Relaxed structures from a DFT study of Hf(OMe)4 adsorbed on dried amorphous SiO2, with strained, exposed Si and 1.4 free OH per nm²

They can include metastable forms and reference structures, such as a clean host or a free molecule. Learned potentials proposed many of the starting structures, and made any amorphous part.

A slab (C4H20HfO62Si29), relaxed in r2SCAN+rVV10 with the first 34 atoms held:
116
Lattice="12.0481 0 0 -0.1842 12.0409 0 0 0 34" pbc="T T F"
H 6.495 8.504 5
H 1.397 2.37 5.221
H 5.891 4.253 5.189
H 11.44 11.547 5.236
O 0.269 11.591 5.618
O 0.771 2.226 5.933
O 8.161 3.645 6.092
H 10.633 4.226 6.212
Si 6.606 3.958 6.436
Si 6.571 8.685 6.449
Si 0.771 0.764 6.654
O 7.192 10.182 6.744
H 2.94 4.14 6.884
Si 9.444 3.98 7.027
O 5.941 2.668 7.147
O 7.549 7.546 7.092
O 5.076 8.57 7.086
O 2.237 0.405 7.21
O 6.488 5.182 7.481
O 9.145 0.083 7.704
O 11.695 0.874 7.784
O 9.067 5.368 7.81
O 3.884 10.753 7.875
O 9.703 2.679 7.951
Si 7.654 6.183 7.968
Si 7.948 10.878 8
Si 3.326 0.06 8.346
Si 10.2 1.178 8.301
Si 4.285 9.267 8.312
O 8.806 9.659 8.647
O 2.967 8.441 8.835
O 6.863 11.426 9.101
O 5.329 9.28 9.562
O 2.308 11.819 9.685
Si 2.942 4.264 8.365
O 3.005 5.862 8.52
Si 5.347 2.513 8.644
O 4.489 1.142 8.656
O 4.312 3.689 9.006
O 1.712 3.594 9.224
O 7.36 6.459 9.528
Si 2.873 7.03 9.598
O 6.602 2.68 9.655
O 10.347 1.031 9.89
Si 9.225 9.536 10.221
O 1.443 6.805 10.329
O 10.724 10.043 10.509
O 4.154 7.075 10.61
O 9.055 8.021 10.744
Si 7.124 11.592 10.681
Si 1.323 3.25 10.781
O 9.13 3.175 10.786
Si 7.618 2.567 10.904
O 11.775 3.009 10.944
Si 5.051 8.404 10.935
O 7.952 0.984 11.034
Si 7.76 7.076 10.957
Si 10.396 2.158 11.055
O 8.176 10.438 11.06
Si 2.063 0.26 11.177
O 2.108 1.898 11.261
O 6.483 7.932 11.528
O 0.355 11.85 11.489
O 1.724 4.567 11.688
O 5.839 11.583 11.658
Si 1.22 6.123 11.784
Si 11.423 10.611 11.865
O 8.119 5.95 12.041
O 4.226 9.28 11.999
O 6.955 3.124 12.246
O 11.742 6.132 12.347
O 2.863 11.598 12.27
O 0.353 9.421 12.396
O 10.275 1.383 12.461
O 1.994 7.189 12.767
O 10.258 11.025 12.923
Si 3.616 10.367 13.028
Si 6.112 11.938 13.255
Si 9.455 0.28 13.41
Si 1.252 8.516 13.393
O 7.729 11.574 13.493
Si 8.266 5.804 13.654
O 6.131 1.422 13.751
Si 7.275 2.747 13.834
H 6.791 7.461 13.843
Si 11.386 6.408 13.929
O 2.472 9.517 13.9
O 4.882 11.001 13.891
O 8.64 1.822 14.124
O 7.927 4.305 14.137
O 9.779 6.295 14.082
O 7.223 6.81 14.403
O 0.096 7.819 14.368
H 11.765 4.387 14.767
O 0.033 5.285 14.888
O 9.988 0.209 15.079
H 11.558 11.162 15.268
H 10.064 10.202 15.378
C 10.538 11.144 15.646
O 6.989 2.678 15.657
H 6.455 4.618 16.127
Hf 8.601 1.439 16.153
H 5.134 3.411 16.176
C 6.186 3.597 16.401
H 7.204 10.133 16.438
H 10.541 11.274 16.728
H 5.763 11.105 16.787
O 7.75 0.016 17.093
C 6.783 10.885 17.112
O 9.693 2.451 17.331
H 10.442 4.373 17.301
H 6.359 3.438 17.465
H 11.589 3.104 17.774
C 10.55 3.435 17.852
H 6.755 10.478 18.125
H 10.317 3.61 18.905

A slab (C4H20HfO62Si29), relaxed in r2SCAN+rVV10 with the first 34 atoms held:
116
Lattice="12.0481 0 0 -0.1842 12.0409 0 0 0 34" pbc="T T F"
H 6.495 8.504 5
H 1.397 2.37 5.221
H 5.891 4.253 5.189
H 11.44 11.547 5.236
O 0.269 11.591 5.618
O 0.771 2.226 5.933
O 8.161 3.645 6.092
H 10.633 4.226 6.212
Si 6.606 3.958 6.436
Si 6.571 8.685 6.449
Si 0.771 0.764 6.654
O 7.192 10.182 6.744
H 2.94 4.14 6.884
Si 9.444 3.98 7.027
O 5.941 2.668 7.147
O 7.549 7.546 7.092
O 5.076 8.57 7.086
O 2.237 0.405 7.21
O 6.488 5.182 7.481
O 9.145 0.083 7.704
O 11.695 0.874 7.784
O 9.067 5.368 7.81
O 3.884 10.753 7.875
O 9.703 2.679 7.951
Si 7.654 6.183 7.968
Si 7.948 10.878 8
Si 3.326 0.06 8.346
Si 10.2 1.178 8.301
Si 4.285 9.267 8.312
O 8.806 9.659 8.647
O 2.967 8.441 8.835
O 6.863 11.426 9.101
O 5.329 9.28 9.562
O 2.308 11.819 9.685
Si 2.941 4.263 8.365
O 2.996 5.861 8.525
Si 5.347 2.514 8.644
O 4.489 1.143 8.656
O 4.312 3.69 9.005
O 1.712 3.592 9.226
O 7.363 6.457 9.529
Si 2.872 7.032 9.6
O 6.601 2.681 9.655
O 10.346 1.031 9.889
Si 9.225 9.536 10.22
O 1.441 6.818 10.336
O 10.724 10.045 10.506
O 4.154 7.074 10.611
O 9.057 8.021 10.744
Si 7.125 11.591 10.681
Si 1.32 3.248 10.782
O 9.128 3.175 10.786
Si 7.616 2.567 10.905
O 11.774 3.008 10.937
Si 5.053 8.403 10.934
O 7.948 0.983 11.033
Si 7.764 7.074 10.959
Si 10.395 2.159 11.055
O 8.177 10.437 11.061
Si 2.064 0.26 11.177
O 2.109 1.899 11.263
O 6.485 7.931 11.527
O 0.358 11.85 11.49
O 1.722 4.57 11.687
O 5.841 11.576 11.659
Si 1.214 6.124 11.784
Si 11.423 10.612 11.862
O 8.125 5.953 12.047
O 4.225 9.277 11.998
O 6.952 3.123 12.245
O 2.866 11.598 12.269
O 11.742 6.135 12.36
O 0.358 9.416 12.378
O 10.273 1.374 12.454
O 1.993 7.174 12.785
O 10.263 11.019 12.926
Si 3.619 10.367 13.026
Si 6.116 11.934 13.257
Si 9.46 0.28 13.411
Si 1.251 8.52 13.385
O 7.733 11.571 13.495
O 6.128 1.418 13.747
Si 8.263 5.799 13.662
Si 7.272 2.743 13.834
Si 11.374 6.409 13.938
H 6.824 7.488 13.854
O 2.473 9.515 13.896
O 4.885 10.995 13.892
O 8.638 1.821 14.12
O 7.907 4.304 14.142
O 9.775 6.29 14.096
O 7.217 6.806 14.406
O 0.097 7.829 14.365
O -0.077 5.244 14.914
O 10.002 0.221 15.075
H 0.857 5.31 15.125
H 11.611 11.242 15.257
H 10.154 10.228 15.385
C 10.595 11.189 15.643
O 6.986 2.667 15.658
H 6.457 4.605 16.139
Hf 8.616 1.45 16.152
H 5.136 3.398 16.196
H 7.23 10.206 16.233
C 6.19 3.583 16.411
H 10.602 11.325 16.724
H 5.802 11.08 16.814
H 10.76 4.142 16.876
C 6.851 10.858 17.025
O 7.784 0.01 17.089
O 9.646 2.472 17.38
H 6.373 3.421 17.474
C 10.468 3.555 17.75
H 6.919 10.332 17.98
H 11.366 3.177 18.244
H 9.931 4.197 18.452

A slab (C4H20HfO62Si29), relaxed in r2SCAN+rVV10 with the first 34 atoms held:
116
Lattice="12.0481 0 0 -0.1842 12.0409 0 0 0 34" pbc="T T F"
H 6.495 8.504 5
H 1.397 2.37 5.221
H 5.891 4.253 5.189
H 11.44 11.547 5.236
O 0.269 11.591 5.618
O 0.771 2.226 5.933
O 8.161 3.645 6.092
H 10.633 4.226 6.212
Si 6.606 3.958 6.436
Si 6.571 8.685 6.449
Si 0.771 0.764 6.654
O 7.192 10.182 6.744
H 2.94 4.14 6.884
Si 9.444 3.98 7.027
O 5.941 2.668 7.147
O 7.549 7.546 7.092
O 5.076 8.57 7.086
O 2.237 0.405 7.21
O 6.488 5.182 7.481
O 9.145 0.083 7.704
O 11.695 0.874 7.784
O 9.067 5.368 7.81
O 3.884 10.753 7.875
O 9.703 2.679 7.951
Si 7.654 6.183 7.968
Si 7.948 10.878 8
Si 3.326 0.06 8.346
Si 10.2 1.178 8.301
Si 4.285 9.267 8.312
O 8.806 9.659 8.647
O 2.967 8.441 8.835
O 6.863 11.426 9.101
O 5.329 9.28 9.562
O 2.308 11.819 9.685
Si 2.965 4.281 8.366
O 3.043 5.874 8.548
Si 5.345 2.508 8.631
O 4.49 1.14 8.658
O 4.329 3.691 9.01
O 1.736 3.615 9.22
O 7.367 6.436 9.538
O 6.639 2.672 9.585
Si 2.86 7.044 9.619
O 10.423 1.046 9.883
Si 9.182 9.528 10.24
O 1.419 6.809 10.326
O 10.675 10.055 10.531
O 9.205 3.214 10.666
O 4.111 7.127 10.667
Si 7.13 11.627 10.681
Si 7.723 2.557 10.757
Si 1.365 3.285 10.783
O 9.029 8.008 10.766
O 8.072 0.987 10.904
O 11.82 3.059 10.932
Si 10.457 2.2 11.019
Si 7.741 7.049 10.979
Si 5.049 8.433 10.955
O 8.097 10.403 11.078
Si 2.055 0.282 11.168
O 2.13 1.918 11.249
O 6.467 7.911 11.535
O 0.343 11.88 11.469
O 1.771 4.599 11.686
O 5.867 11.813 11.687
Si 1.213 6.139 11.796
Si 11.395 10.655 11.863
O 4.315 9.375 12.033
O 7.069 3.105 12.106
O 8.058 5.921 12.086
O 2.854 11.636 12.267
O 10.276 1.487 12.446
O 11.744 6.104 12.376
O 0.324 9.477 12.421
O 1.978 7.236 12.752
O 10.227 11.109 12.893
Si 3.63 10.435 13.045
Si 6.312 0.061 13.303
Si 9.498 0.392 13.431
Si 1.227 8.548 13.396
O 7.746 11.755 13.486
Si 7.362 2.792 13.662
Si 8.195 5.802 13.708
O 6.187 1.61 13.894
H 6.725 7.46 13.881
O 2.477 9.551 13.879
O 4.881 11.161 13.893
Si 11.366 6.365 13.961
O 9.745 6.169 14.099
O 8.701 1.993 14.159
O 7.655 4.319 14.218
O 0.062 7.817 14.341
O 7.252 6.892 14.449
O 0.001 5.272 14.933
H -0.15 11.679 14.91
O 10.145 0.381 15.024
H 11.482 4.549 15.257
H 10.65 10.48 15.335
C 10.982 11.507 15.475
Hf 9.256 2.005 16.218
O 10.591 3.412 16.427
H 5.465 2.661 16.504
H 11.152 11.714 16.529
O 7.514 2.669 16.63
H 6.224 4.263 16.655
C 6.275 3.22 16.981
H 0.223 4.101 17.4
C 11.208 3.946 17.592
O 9.58 0.904 17.756
H 10.756 4.909 17.841
H 6.138 3.18 18.065
H 9.342 10.923 18.157
H 11.092 3.264 18.438
C 9.236 11.891 18.659
H 8.247 11.929 19.126
H 9.993 11.953 19.447

A slab (C4H20HfO62Si29), relaxed in r2SCAN+rVV10 with the first 34 atoms held:
116
Lattice="12.0481 0 0 -0.1842 12.0409 0 0 0 34" pbc="T T F"
H 6.495 8.504 5
H 1.397 2.37 5.221
H 5.891 4.253 5.189
H 11.44 11.547 5.236
O 0.269 11.591 5.618
O 0.771 2.226 5.933
O 8.161 3.645 6.092
H 10.633 4.226 6.212
Si 6.606 3.958 6.436
Si 6.571 8.685 6.449
Si 0.771 0.764 6.654
O 7.192 10.182 6.744
H 2.94 4.14 6.884
Si 9.444 3.98 7.027
O 5.941 2.668 7.147
O 7.549 7.546 7.092
O 5.076 8.57 7.086
O 2.237 0.405 7.21
O 6.488 5.182 7.481
O 9.145 0.083 7.704
O 11.695 0.874 7.784
O 9.067 5.368 7.81
O 3.884 10.753 7.875
O 9.703 2.679 7.951
Si 7.654 6.183 7.968
Si 7.948 10.878 8
Si 3.326 0.06 8.346
Si 10.2 1.178 8.301
Si 4.285 9.267 8.312
O 8.806 9.659 8.647
O 2.967 8.441 8.835
O 6.863 11.426 9.101
O 5.329 9.28 9.562
O 2.308 11.819 9.685
Si 2.872 4.261 8.369
O 2.928 5.859 8.507
Si 5.312 2.538 8.631
O 4.49 1.144 8.658
O 4.244 3.682 9
O 1.64 3.595 9.249
O 7.417 6.478 9.539
O 6.564 2.778 9.626
Si 2.88 7.025 9.599
O 10.284 1.035 9.913
Si 9.319 9.577 10.192
O 1.485 6.813 10.391
O 10.857 9.999 10.435
O 4.208 7.027 10.549
Si 7.169 11.597 10.658
Si 1.279 3.236 10.818
O 9.06 3.188 10.78
O 9.067 8.105 10.764
Si 7.527 2.641 10.906
Si 5.06 8.38 10.913
O 11.732 2.931 11.035
Si 7.794 7.125 10.976
O 8.418 10.647 11.017
O 7.748 1.05 11.063
Si 10.302 2.167 11.081
Si 2.123 0.261 11.194
O 2.121 1.901 11.262
O 6.501 7.971 11.504
O 0.415 11.838 11.516
O 5.937 11.28 11.636
O 1.694 4.546 11.721
Si 11.585 10.506 11.797
Si 1.273 6.134 11.851
O 4.135 9.219 11.923
O 8.205 6.045 12.073
O 6.831 3.241 12.218
O 0.551 9.346 12.266
O 2.957 11.609 12.266
O 11.823 6.231 12.443
O 9.977 1.4 12.526
O 2.122 7.15 12.828
O 10.409 10.887 12.889
H 4.71 4.917 13.036
Si 3.661 10.318 13.003
Si 6.131 11.726 13.203
Si 9.541 0.008 13.321
H 3.892 3.366 13.337
Si 1.396 8.519 13.397
O 5.831 1.188 13.494
O 7.776 11.596 13.492
O 9.569 4.384 13.567
Si 8.777 5.785 13.578
Si 6.587 2.619 13.717
C 4.443 4.187 13.804
H 1.726 2.524 13.896
O 2.548 9.546 13.928
O 4.974 10.782 13.881
Si 11.469 6.625 14.013
O 9.875 6.922 14.021
H 0.773 1.037 14.06
O 0.256 7.989 14.423
C 0.951 2.031 14.491
O 7.906 2.344 14.541
O 11.823 2.789 14.496
O 5.624 3.7 14.462
H 3.813 4.66 14.555
H 6.876 5.209 14.663
O 7.584 5.871 14.665
O 9.975 0.546 14.838
Hf 9.857 2.86 14.761
H -0.03 4.546 14.777
O -0.049 5.494 15.03
H 1.338 1.898 15.508
H 9.532 10.822 15.913
C 9.359 11.892 16.032
H 8.486 0.05 16.205
O 9.778 3.468 16.549
H 10.139 0.23 16.858
H 10.801 4.942 17.55
C 9.866 4.379 17.612
H 9.027 5.078 17.573
H 9.833 3.84 18.562

A slab (C4H20HfO62Si29), relaxed in r2SCAN+rVV10 with the first 34 atoms held:
116
Lattice="12.0481 0 0 -0.1842 12.0409 0 0 0 34" pbc="T T F"
H 6.495 8.504 5
H 1.397 2.37 5.221
H 5.891 4.253 5.189
H 11.44 11.547 5.236
O 0.269 11.591 5.618
O 0.771 2.226 5.933
O 8.161 3.645 6.092
H 10.633 4.226 6.212
Si 6.606 3.958 6.436
Si 6.571 8.685 6.449
Si 0.771 0.764 6.654
O 7.192 10.182 6.744
H 2.94 4.14 6.884
Si 9.444 3.98 7.027
O 5.941 2.668 7.147
O 7.549 7.546 7.092
O 5.076 8.57 7.086
O 2.237 0.405 7.21
O 6.488 5.182 7.481
O 9.145 0.083 7.704
O 11.695 0.874 7.784
O 9.067 5.368 7.81
O 3.884 10.753 7.875
O 9.703 2.679 7.951
Si 7.654 6.183 7.968
Si 7.948 10.878 8
Si 3.326 0.06 8.346
Si 10.2 1.178 8.301
Si 4.285 9.267 8.312
O 8.806 9.659 8.647
O 2.967 8.441 8.835
O 6.863 11.426 9.101
O 5.329 9.28 9.562
O 2.308 11.819 9.685
Si 2.871 4.26 8.369
O 2.928 5.859 8.506
Si 5.312 2.538 8.631
O 4.49 1.144 8.658
O 4.244 3.682 9
O 1.64 3.595 9.25
O 7.417 6.479 9.539
O 6.563 2.778 9.627
Si 2.88 7.025 9.599
O 10.283 1.035 9.913
Si 9.319 9.578 10.192
O 1.485 6.812 10.391
O 10.858 9.998 10.435
O 4.208 7.027 10.549
Si 7.168 11.596 10.658
Si 1.278 3.235 10.818
O 9.059 3.187 10.78
O 9.066 8.106 10.764
Si 7.526 2.641 10.907
Si 5.059 8.38 10.913
O 11.732 2.93 11.035
Si 7.794 7.125 10.976
O 8.419 10.649 11.017
O 7.745 1.05 11.065
Si 10.301 2.166 11.081
Si 2.122 0.261 11.194
O 2.121 1.901 11.262
O 6.501 7.971 11.504
O 0.415 11.838 11.516
O 5.938 11.277 11.636
O 1.693 4.546 11.722
Si 11.585 10.506 11.797
Si 1.272 6.133 11.851
O 4.134 9.218 11.923
O 8.204 6.045 12.072
O 6.83 3.242 12.219
O 0.552 9.346 12.266
O 2.957 11.609 12.266
O 11.822 6.231 12.441
O 9.976 1.399 12.525
O 2.121 7.15 12.828
O 10.409 10.886 12.889
H 4.694 4.906 13.038
Si 3.661 10.317 13.003
Si 6.131 11.725 13.202
Si 9.541 0.007 13.321
H 3.887 3.35 13.343
Si 1.396 8.518 13.397
O 5.83 1.186 13.492
O 7.775 11.594 13.492
O 9.568 4.382 13.565
Si 8.776 5.783 13.577
Si 6.585 2.618 13.717
C 4.435 4.174 13.808
H 1.721 2.528 13.893
O 2.547 9.545 13.928
O 4.974 10.78 13.881
Si 11.468 6.624 14.012
O 9.874 6.919 14.021
H 0.772 1.039 14.061
O 0.254 7.989 14.422
C 0.95 2.033 14.492
O 7.903 2.342 14.542
O 11.82 2.789 14.502
O 5.621 3.696 14.463
H 3.804 4.645 14.56
H 6.873 5.208 14.66
O 7.583 5.868 14.663
O 9.975 0.546 14.837
Hf 9.854 2.86 14.762
H -0.032 4.545 14.777
O -0.048 5.494 15.028
H 1.34 1.9 15.507
H 9.544 10.821 15.915
C 9.363 11.89 16.031
H 8.488 0.041 16.203
O 9.772 3.476 16.547
H 10.139 0.233 16.858
H 9.121 5.176 17.492
C 9.88 4.397 17.6
H 10.869 4.863 17.594
H 9.728 3.885 18.553

A slab (C4H20HfO62Si29), relaxed in r2SCAN+rVV10 with the first 34 atoms held:
116
Lattice="12.0481 0 0 -0.1842 12.0409 0 0 0 34" pbc="T T F"
H 6.495 8.504 5
H 1.397 2.37 5.221
H 5.891 4.253 5.189
H 11.44 11.547 5.236
O 0.269 11.591 5.618
O 0.771 2.226 5.933
O 8.161 3.645 6.092
H 10.633 4.226 6.212
Si 6.606 3.958 6.436
Si 6.571 8.685 6.449
Si 0.771 0.764 6.654
O 7.192 10.182 6.744
H 2.94 4.14 6.884
Si 9.444 3.98 7.027
O 5.941 2.668 7.147
O 7.549 7.546 7.092
O 5.076 8.57 7.086
O 2.237 0.405 7.21
O 6.488 5.182 7.481
O 9.145 0.083 7.704
O 11.695 0.874 7.784
O 9.067 5.368 7.81
O 3.884 10.753 7.875
O 9.703 2.679 7.951
Si 7.654 6.183 7.968
Si 7.948 10.878 8
Si 3.326 0.06 8.346
Si 10.2 1.178 8.301
Si 4.285 9.267 8.312
O 8.806 9.659 8.647
O 2.967 8.441 8.835
O 6.863 11.426 9.101
O 5.329 9.28 9.562
O 2.308 11.819 9.685
Si 2.871 4.261 8.369
O 2.929 5.859 8.506
Si 5.311 2.538 8.631
O 4.49 1.144 8.658
O 4.244 3.681 9
O 1.639 3.596 9.25
O 7.418 6.479 9.539
O 6.563 2.778 9.627
Si 2.88 7.025 9.599
O 10.283 1.035 9.914
Si 9.319 9.578 10.191
O 1.485 6.812 10.39
O 10.858 10 10.43
O 4.208 7.027 10.549
Si 7.169 11.597 10.657
Si 1.278 3.237 10.819
O 9.06 3.187 10.78
O 9.067 8.107 10.765
Si 7.526 2.642 10.907
Si 5.06 8.38 10.913
O 11.732 2.929 11.039
Si 7.795 7.125 10.976
O 8.42 10.65 11.016
O 7.747 1.051 11.065
Si 10.301 2.167 11.081
Si 2.123 0.263 11.193
O 2.122 1.903 11.262
O 6.502 7.97 11.504
O 0.414 11.842 11.515
O 5.937 11.28 11.634
O 1.691 4.548 11.722
Si 11.588 10.507 11.791
Si 1.27 6.136 11.851
O 4.136 9.219 11.923
O 8.207 6.042 12.07
O 6.831 3.243 12.219
O 0.559 9.349 12.255
O 2.958 11.611 12.265
O 11.819 6.237 12.438
O 9.977 1.4 12.529
O 2.12 7.152 12.827
O 10.41 10.883 12.883
H 4.685 4.906 13.033
Si 3.661 10.318 13.002
Si 6.13 11.725 13.2
Si 9.541 0.001 13.317
H 3.883 3.347 13.337
Si 1.395 8.522 13.393
O 5.832 1.187 13.492
O 7.774 11.594 13.488
O 9.575 4.378 13.563
Si 8.781 5.777 13.575
Si 6.582 2.622 13.717
C 4.427 4.173 13.802
H 1.712 2.57 13.887
O 2.547 9.548 13.926
O 4.974 10.782 13.88
Si 11.469 6.628 14.012
O 9.874 6.916 14.022
H 0.814 1.055 14.102
O 0.248 8.001 14.413
C 0.979 2.058 14.517
O 7.898 2.356 14.55
O 5.613 3.699 14.459
O 11.829 2.779 14.565
H 3.792 4.641 14.553
H 6.865 5.208 14.641
O 7.585 5.857 14.66
O 9.971 0.537 14.833
Hf 9.859 2.844 14.751
H -0.036 4.557 14.817
O -0.026 5.513 15.029
H 1.408 1.948 15.519
H 9.546 10.814 15.915
C 9.362 11.883 16.03
H 8.487 0.031 16.202
O 9.715 3.417 16.556
H 10.138 0.231 16.855
H 7.852 3.884 17.313
C 8.913 4.07 17.508
H 9.09 5.147 17.468
H 9.162 3.707 18.508

A slab (H8O58Si29), relaxed in r2SCAN+rVV10 with the first 34 atoms held:
95
Lattice="12.0481 0 0 -0.1842 12.0409 0 0 0 27" pbc="T T F"
H 6.495 8.504 5
H 1.397 2.37 5.221
H 5.891 4.253 5.189
H 11.44 11.547 5.236
O 0.269 11.591 5.618
O 0.771 2.226 5.933
O 8.161 3.645 6.092
H 10.633 4.226 6.212
Si 6.606 3.958 6.436
Si 6.571 8.685 6.449
Si 0.771 0.764 6.654
O 7.192 10.182 6.744
H 2.94 4.14 6.884
Si 9.444 3.98 7.027
O 5.941 2.668 7.147
O 7.549 7.546 7.092
O 5.076 8.57 7.086
O 2.237 0.405 7.21
O 6.488 5.182 7.481
O 9.145 0.083 7.704
O 11.695 0.874 7.784
O 9.067 5.368 7.81
O 3.884 10.753 7.875
O 9.703 2.679 7.951
Si 7.654 6.183 7.968
Si 7.948 10.878 8
Si 3.326 0.06 8.346
Si 10.2 1.178 8.301
Si 4.285 9.267 8.312
O 8.806 9.659 8.647
O 2.967 8.441 8.835
O 6.863 11.426 9.101
O 5.329 9.28 9.562
O 2.308 11.819 9.685
Si 2.879 4.244 8.383
O 2.958 5.842 8.546
Si 5.327 2.533 8.624
O 4.512 1.127 8.664
O 4.253 3.659 9.013
O 1.638 3.551 9.232
O 6.68 2.77 9.472
O 7.468 6.513 9.538
Si 2.878 7.029 9.617
O 10.278 1.024 9.89
Si 9.351 9.58 10.179
O 1.478 6.805 10.391
O 10.895 9.956 10.364
O 4.178 7.081 10.597
Si 7.096 11.733 10.636
Si 1.276 3.198 10.811
Si 7.51 2.739 10.851
O 9.088 3.196 10.872
O 8.991 8.199 10.865
O 7.774 1.138 11.001
Si 7.784 7.089 11.023
Si 5.066 8.403 10.95
Si 10.297 2.112 11.101
O 11.729 2.877 11.07
O 8.541 10.878 11.055
Si 2.117 0.241 11.197
O 2.1 1.866 11.264
O 6.5 7.952 11.517
O 0.419 11.764 11.497
O 1.715 4.508 11.675
Si 11.669 10.389 11.747
O 5.949 11.476 11.703
Si 1.28 6.075 11.835
O 6.543 3.326 11.952
O 4.272 9.307 12.009
O 8.228 5.963 12.05
O 0.626 9.238 12.193
O 2.936 11.604 12.274
O 9.989 1.103 12.383
O 11.803 6.112 12.369
Si 9.186 11.656 12.585
O 2.118 7.069 12.837
O 10.435 10.659 12.816
Si 3.685 10.38 13.065
Si 6.222 11.958 13.296
Si 1.391 8.426 13.401
O 7.846 11.47 13.464
Si 6.687 3.18 13.613
Si 8.391 5.499 13.645
O 6.512 1.464 13.685
O 8.265 3.852 13.719
O 2.545 9.503 13.904
O 4.948 11.087 13.902
Si 11.441 6.379 13.96
O 9.846 6.15 14.085
O 0.132 7.846 14.294
O 5.708 3.966 14.497
O 7.235 6.152 14.538
H 6.509 5.467 14.677
O 0.171 5.342 14.928
H 11.751 4.565 15.237
